Relaxed structures: P-3m1 MgI2(0001) on F-43m GaAs(111)A

4 cells of MgI2(0001) on 4 of GaAs(111)A, with [2-1-10] along [10-1]; the film is strained by −3.9% and −3.9% in the plane and +2.2% along its normal. The learned potential PET-MAD placed the film on the substrate, for up to three pairs of terminations. DFT then relaxed up to 6 Å on each side of the interface, with the rest of the substrate held and the rest of the film rigid, and the same atoms of each slab alone.

The interface (28 As, 28 Ga, 24 I and 12 Mg atoms), relaxed in r2SCAN+rVV10:
92
Lattice="7.9899 0 0 3.9949 6.9194 0 0 0 56" pbc="T T F"
Ga 7.99 0.002 7.144
As 4 2.304 8.01
As 7.991 2.204 8.434
As 5.91 5.815 8.425
As 10.081 5.816 8.431
Ga 3.998 0.146 9.092
Ga 2.131 3.383 9.086
Ga 5.864 3.388 9.091
Ga 0.01 0 9.653
As 5.997 3.462 11.62
As 9.984 3.462 11.615
As 7.992 6.913 11.619
As 0.001 0.001 11.954
Ga 1.998 1.153 12.508
Ga 5.992 1.153 12.508
Ga 3.995 4.613 12.508
Ga 7.99 4.613 12.508
As 1.998 1.153 14.955
As 5.992 1.153 14.955
As 3.995 4.613 14.955
As 7.99 4.613 14.955
Ga 3.995 2.307 15.77
Ga 7.99 2.307 15.77
Ga 5.992 5.766 15.77
Ga 9.987 5.766 15.77
As 3.995 2.307 18.216
As 7.99 2.307 18.216
As 5.992 5.766 18.216
As 9.987 5.766 18.216
Ga 0 0 19.032
Ga 3.995 0 19.032
Ga 1.998 3.46 19.032
Ga 5.992 3.46 19.032
As 0 0 21.478
As 3.995 0 21.478
As 1.998 3.46 21.478
As 5.992 3.46 21.478
Ga 1.998 1.153 22.294
Ga 5.992 1.153 22.294
Ga 3.995 4.613 22.294
Ga 7.99 4.613 22.294
As 1.99 1.151 24.733
As 6.004 1.156 24.732
As 4.001 4.624 24.732
As 8 4.62 24.751
Ga 3.995 2.309 25.516
Ga 7.992 2.306 25.595
Ga 5.992 5.771 25.595
Ga 10.007 5.779 25.6
As 3.983 2.301 28.011
As 7.981 2.035 28.073
As 5.75 5.897 28.073
As 10.279 5.937 28.079
Ga 6.133 3.543 28.157
Ga 9.834 3.57 28.159
Ga 8.007 6.734 28.16
I 3.994 0.016 31.582
I 7.99 0.02 31.567
I 5.993 3.48 31.583
I 9.984 3.48 31.582
Mg 1.972 1.159 33.294
Mg 6.011 1.158 33.293
Mg 7.986 4.631 33.309
Mg 3.991 4.657 33.293
I 3.99 2.324 34.994
I 7.984 2.326 35.028
I 5.989 5.782 35.028
I 9.98 5.782 35.029
I 3.99 0.02 38.596
I 7.985 0.02 38.596
I 5.988 3.479 38.596
I 9.983 3.479 38.596
Mg 1.993 1.173 40.314
Mg 5.988 1.173 40.314
Mg 3.99 4.632 40.314
Mg 7.985 4.632 40.314
I 3.991 2.325 42.031
I 7.986 2.325 42.031
I 5.988 5.785 42.031
I 9.983 5.785 42.031
I 3.989 0.016 45.567
I 7.984 0.016 45.567
I 5.986 3.475 45.567
I 9.981 3.475 45.567
Mg 1.99 1.167 47.277
Mg 5.985 1.167 47.277
Mg 3.988 4.627 47.277
Mg 7.983 4.627 47.277
I 3.99 2.321 48.987
I 7.985 2.321 48.987
I 5.987 5.781 48.987
I 9.982 5.781 48.987

The strained slab of P-3m1 MgI2(0001) alone (24 I and 12 Mg atoms), relaxed in r2SCAN+rVV10:
36
Lattice="7.9899 0 0 3.9949 6.9194 0 0 0 30.72" pbc="T T F"
I 3.986 0.024 6.688
I 7.983 0.024 6.686
I 5.983 3.487 6.689
I 9.979 3.484 6.689
Mg 1.989 1.18 8.4
Mg 5.984 1.18 8.399
Mg 3.986 4.641 8.402
Mg 7.981 4.64 8.4
I 3.987 2.329 10.111
I 7.981 2.331 10.111
I 5.984 5.79 10.114
I 9.977 5.792 10.113
I 3.99 0.03 13.643
I 7.985 0.03 13.643
I 5.987 3.489 13.643
I 9.982 3.489 13.643
Mg 1.992 1.183 15.361
Mg 5.987 1.183 15.361
Mg 3.99 4.643 15.361
Mg 7.985 4.643 15.361
I 3.99 2.336 17.078
I 7.985 2.336 17.078
I 5.988 5.795 17.078
I 9.983 5.795 17.078
I 3.988 0.026 20.614
I 7.983 0.026 20.614
I 5.985 3.486 20.614
I 9.98 3.486 20.614
Mg 1.99 1.177 22.324
Mg 5.985 1.177 22.324
Mg 3.987 4.637 22.324
Mg 7.982 4.637 22.324
I 3.989 2.331 24.034
I 7.984 2.331 24.034
I 5.987 5.791 24.034
I 9.982 5.791 24.034

The interface (28 As, 28 Ga, 24 I and 12 Mg atoms), relaxed in r2SCAN+rVV10:
92
Lattice="7.9899 0 0 3.9949 6.9194 0 0 0 56" pbc="T T F"
As 4.051 2.331 6.643
As 7.944 2.33 6.645
As 5.997 5.704 6.64
Ga 0.418 0.232 7.741
Ga 3.59 0.231 7.738
Ga 2.004 2.982 7.738
Ga 5.997 3.459 7.72
As 9.989 3.481 10.148
As 5.994 3.458 10.174
As 8.008 6.909 10.151
As 11.969 6.908 10.151
Ga 1.998 1.155 10.976
Ga 5.993 1.17 10.972
Ga 4.011 4.605 10.973
Ga 7.975 4.605 10.972
As 1.998 1.153 13.43
As 5.992 1.153 13.43
As 3.995 4.613 13.43
As 7.99 4.613 13.43
Ga 3.995 2.307 14.245
Ga 7.99 2.307 14.245
Ga 5.992 5.766 14.245
Ga 9.987 5.766 14.245
As 3.995 2.307 16.691
As 7.99 2.307 16.691
As 5.992 5.766 16.691
As 9.987 5.766 16.691
Ga 0 0 17.507
Ga 3.995 0 17.507
Ga 1.998 3.46 17.507
Ga 5.992 3.46 17.507
As 0 0 19.953
As 3.995 0 19.953
As 1.998 3.46 19.953
As 5.992 3.46 19.953
Ga 1.998 1.153 20.769
Ga 5.992 1.153 20.769
Ga 3.995 4.613 20.769
Ga 7.99 4.613 20.769
As 1.998 1.153 23.215
As 5.992 1.153 23.215
As 3.995 4.613 23.215
As 7.99 4.613 23.215
Ga 7.991 2.307 23.682
Ga 3.996 2.335 24.146
Ga 5.968 5.752 24.144
Ga 10.013 5.753 24.146
As 7.996 2.307 25.965
As 4.007 2.404 26.716
As 5.925 5.723 26.718
As 10.08 5.723 26.716
Ga 4.01 0.006 26.888
Ga 8.009 0.38 27.446
Ga 6.334 3.28 27.448
Ga 9.66 3.266 27.445
As 8.001 2.306 29.19
I 7.99 6.879 32.014
I 2.02 3.433 32.08
I 5.972 3.433 32.077
I 3.996 6.859 32.073
Mg 1.998 1.111 33.77
Mg 5.989 1.111 33.768
Mg 3.995 4.574 33.817
Mg 7.988 4.574 33.771
I 3.992 2.25 35.508
I 7.986 2.264 35.492
I 6.002 5.732 35.51
I 9.972 5.732 35.508
I 1.997 3.417 39.086
I 5.992 3.417 39.086
I 3.994 6.877 39.086
I 7.989 6.877 39.086
Mg 1.997 1.11 40.804
Mg 5.992 1.11 40.804
Mg 3.994 4.57 40.804
Mg 7.989 4.57 40.804
I 3.995 2.263 42.521
I 7.99 2.263 42.521
I 5.992 5.723 42.521
I 9.987 5.723 42.521
I 1.995 3.413 46.057
I 5.99 3.413 46.057
I 3.993 6.873 46.057
I 7.988 6.873 46.057
Mg 1.994 1.105 47.767
Mg 5.989 1.105 47.767
Mg 3.992 4.564 47.767
Mg 7.987 4.564 47.767
I 3.994 2.259 49.477
I 7.989 2.259 49.477
I 5.991 5.719 49.477
I 9.986 5.719 49.477
